Relaxed structures from a DFT study of CH2CO adsorbed on Ru(10-11)

They can include metastable forms and reference structures, such as a clean host or a free molecule. Learned potentials proposed many of the starting structures, and made any amorphous part.

A slab (C2H2ORu56), relaxed in rev-vdW-DF2 with the first 28 atoms held:
61
Lattice="9.7555 0 0 -4.8777 9.4871 0 0 0 22.5" pbc="T T F"
Ru 3.493 0 6
Ru 8.371 1.355 6
Ru 3.493 2.711 6
Ru -1.385 4.066 6
Ru 3.493 5.421 6
Ru -1.385 6.777 6
Ru 3.493 8.132 6
Ru 0.866 0 6.343
Ru 5.743 1.355 6.343
Ru 0.866 2.711 6.343
Ru 5.744 4.066 6.343
Ru 0.866 5.421 6.343
Ru 5.744 6.777 6.343
Ru 0.866 8.132 6.343
Ru 7.241 0 8.058
Ru 2.363 1.355 8.058
Ru 7.241 2.711 8.058
Ru 2.363 4.066 8.058
Ru -2.515 5.421 8.058
Ru 2.363 6.777 8.058
Ru -2.515 8.132 8.058
Ru 4.614 0 8.401
Ru -0.264 1.355 8.401
Ru 4.614 2.711 8.401
Ru -0.264 4.066 8.401
Ru 4.614 5.421 8.401
Ru -0.264 6.777 8.401
Ru 4.614 8.132 8.401
Ru 6.108 4.077 10.15
Ru 1.215 5.437 10.111
Ru 1.228 8.13 10.124
Ru 1.215 0.005 10.159
Ru 6.097 1.357 10.152
Ru 1.218 2.725 10.154
Ru 6.101 6.784 10.163
Ru 8.351 0.003 10.497
Ru 3.464 1.357 10.478
Ru 8.347 2.717 10.488
Ru 3.482 4.089 10.5
Ru -1.404 5.424 10.476
Ru 3.472 6.777 10.481
Ru -1.416 8.14 10.482
Ru 5.024 0.005 12.141
Ru 0.13 1.376 12.148
Ru 5.006 2.697 12.129
Ru 0.151 4.087 12.143
Ru 0.149 6.769 12.133
Ru 5.036 5.418 12.207
Ru 5.023 8.138 12.183
Ru 2.355 0.024 12.421
Ru 7.215 1.375 12.427
Ru 2.338 2.707 12.422
Ru 7.26 4.043 12.435
Ru -2.463 6.792 12.437
Ru 2.358 5.41 12.524
Ru 2.294 8.168 12.5
C 3.766 6.231 13.77
O 3.79 7.599 13.855
C 4.785 5.493 14.432
H 4.58 4.474 14.76
H 5.524 6.051 15.02

A slab (C2H2ORu56), relaxed in rev-vdW-DF2 with the first 28 atoms held:
61
Lattice="9.7555 0 0 -4.8777 9.4871 0 0 0 22.5" pbc="T T F"
Ru 3.493 0 6
Ru 8.371 1.355 6
Ru 3.493 2.711 6
Ru -1.385 4.066 6
Ru 3.493 5.421 6
Ru -1.385 6.777 6
Ru 3.493 8.132 6
Ru 0.866 0 6.343
Ru 5.743 1.355 6.343
Ru 0.866 2.711 6.343
Ru 5.744 4.066 6.343
Ru 0.866 5.421 6.343
Ru 5.744 6.777 6.343
Ru 0.866 8.132 6.343
Ru 7.241 0 8.058
Ru 2.363 1.355 8.058
Ru 7.241 2.711 8.058
Ru 2.363 4.066 8.058
Ru -2.515 5.421 8.058
Ru 2.363 6.777 8.058
Ru -2.515 8.132 8.058
Ru 4.614 0 8.401
Ru -0.264 1.355 8.401
Ru 4.614 2.711 8.401
Ru -0.264 4.066 8.401
Ru 4.614 5.421 8.401
Ru -0.264 6.777 8.401
Ru 4.614 8.132 8.401
Ru 1.228 2.722 10.147
Ru 6.093 4.074 10.147
Ru 6.118 6.772 10.116
Ru 1.221 -0.001 10.162
Ru 6.115 1.362 10.163
Ru 1.218 5.43 10.151
Ru 1.235 8.14 10.166
Ru 8.353 0.005 10.477
Ru 3.471 1.366 10.476
Ru 8.364 2.701 10.498
Ru 3.47 4.07 10.487
Ru -1.4 5.422 10.485
Ru 3.474 6.789 10.487
Ru -1.413 8.139 10.484
Ru 4.995 0.009 12.128
Ru 5.027 2.715 12.134
Ru 0.134 4.085 12.139
Ru 5.015 5.431 12.141
Ru 0.135 6.78 12.142
Ru 0.161 1.376 12.195
Ru 4.983 8.143 12.194
Ru 2.383 2.766 12.43
Ru 7.218 4.082 12.417
Ru 2.344 5.431 12.424
Ru -2.543 6.784 12.415
Ru 7.222 1.436 12.501
Ru 2.326 8.068 12.502
Ru -2.471 9.474 12.45
C 4.375 9.393 13.676
O 7.904 0.003 13.901
C 0.41 0.802 14.316
H 1.394 0.398 14.615
H 0.033 1.573 15

A slab (C2H2ORu56), relaxed in rev-vdW-DF2 with the first 28 atoms held:
61
Lattice="9.7555 0 0 -4.8777 9.4871 0 0 0 22.5" pbc="T T F"
Ru 3.493 0 6
Ru 8.371 1.355 6
Ru 3.493 2.711 6
Ru -1.385 4.066 6
Ru 3.493 5.421 6
Ru -1.385 6.777 6
Ru 3.493 8.132 6
Ru 0.866 0 6.343
Ru 5.743 1.355 6.343
Ru 0.866 2.711 6.343
Ru 5.744 4.066 6.343
Ru 0.866 5.421 6.343
Ru 5.744 6.777 6.343
Ru 0.866 8.132 6.343
Ru 7.241 0 8.058
Ru 2.363 1.355 8.058
Ru 7.241 2.711 8.058
Ru 2.363 4.066 8.058
Ru -2.515 5.421 8.058
Ru 2.363 6.777 8.058
Ru -2.515 8.132 8.058
Ru 4.614 0 8.401
Ru -0.264 1.355 8.401
Ru 4.614 2.711 8.401
Ru -0.264 4.066 8.401
Ru 4.614 5.421 8.401
Ru -0.264 6.777 8.401
Ru 4.614 8.132 8.401
Ru 6.107 1.356 10.13
Ru 6.101 4.068 10.15
Ru 6.117 6.778 10.119
Ru 1.213 8.145 10.109
Ru 1.231 0.005 10.165
Ru 1.223 2.718 10.152
Ru 1.22 5.44 10.156
Ru 3.474 1.369 10.479
Ru 8.358 2.71 10.496
Ru 3.467 4.078 10.482
Ru -1.403 5.418 10.48
Ru 3.482 6.811 10.511
Ru -1.403 8.136 10.475
Ru 3.469 9.485 10.492
Ru 5.038 2.714 12.14
Ru 0.133 4.087 12.143
Ru 5.01 5.416 12.138
Ru 0.124 6.787 12.144
Ru 0.161 9.484 12.132
Ru 0.156 1.367 12.184
Ru 5.009 8.177 12.232
Ru 2.415 0.007 12.439
Ru 2.36 2.728 12.421
Ru 7.219 4.095 12.426
Ru 2.344 5.405 12.427
Ru -2.542 6.788 12.414
Ru 7.201 1.39 12.509
Ru 2.341 8.092 12.53
C 3.922 8.946 13.783
O 8.734 0.829 13.866
C 3.1 8.159 14.63
H 3.431 7.159 14.909
H 2.431 8.667 15.334

A slab (C2H2ORu56), relaxed in rev-vdW-DF2 with the first 28 atoms held:
61
Lattice="9.7555 0 0 -4.8777 9.4871 0 0 0 22.5" pbc="T T F"
Ru 3.493 0 6
Ru 8.371 1.355 6
Ru 3.493 2.711 6
Ru -1.385 4.066 6
Ru 3.493 5.421 6
Ru -1.385 6.777 6
Ru 3.493 8.132 6
Ru 0.866 0 6.343
Ru 5.743 1.355 6.343
Ru 0.866 2.711 6.343
Ru 5.744 4.066 6.343
Ru 0.866 5.421 6.343
Ru 5.744 6.777 6.343
Ru 0.866 8.132 6.343
Ru 7.241 0 8.058
Ru 2.363 1.355 8.058
Ru 7.241 2.711 8.058
Ru 2.363 4.066 8.058
Ru -2.515 5.421 8.058
Ru 2.363 6.777 8.058
Ru -2.515 8.132 8.058
Ru 4.614 0 8.401
Ru -0.264 1.355 8.401
Ru 4.614 2.711 8.401
Ru -0.264 4.066 8.401
Ru 4.614 5.421 8.401
Ru -0.264 6.777 8.401
Ru 4.614 8.132 8.401
Ru 1.224 0.005 10.148
Ru 6.094 1.369 10.144
Ru 6.103 4.071 10.146
Ru 6.092 6.78 10.144
Ru 1.221 8.139 10.149
Ru 1.229 2.711 10.173
Ru 1.23 5.437 10.172
Ru 8.349 0.005 10.486
Ru 3.477 1.351 10.478
Ru -1.394 2.717 10.484
Ru 3.456 4.075 10.496
Ru -1.392 5.429 10.481
Ru 3.473 6.786 10.488
Ru -1.404 8.135 10.492
Ru 5.003 0.024 12.145
Ru 0.103 1.32 12.146
Ru 4.988 2.717 12.147
Ru 5.005 5.426 12.139
Ru 5.008 8.122 12.142
Ru 0.13 4.071 12.167
Ru 0.113 6.821 12.154
Ru 7.209 1.376 12.42
Ru 7.205 4.07 12.418
Ru -2.54 6.769 12.419
Ru 2.338 8.177 12.419
Ru -2.535 9.46 12.422
Ru 2.378 2.646 12.51
Ru 2.409 5.479 12.489
C 1.134 4.041 13.952
O 1.647 5.177 14.357
C 1.502 2.78 14.526
H 0.71 2.036 14.663
H 2.261 2.789 15.321
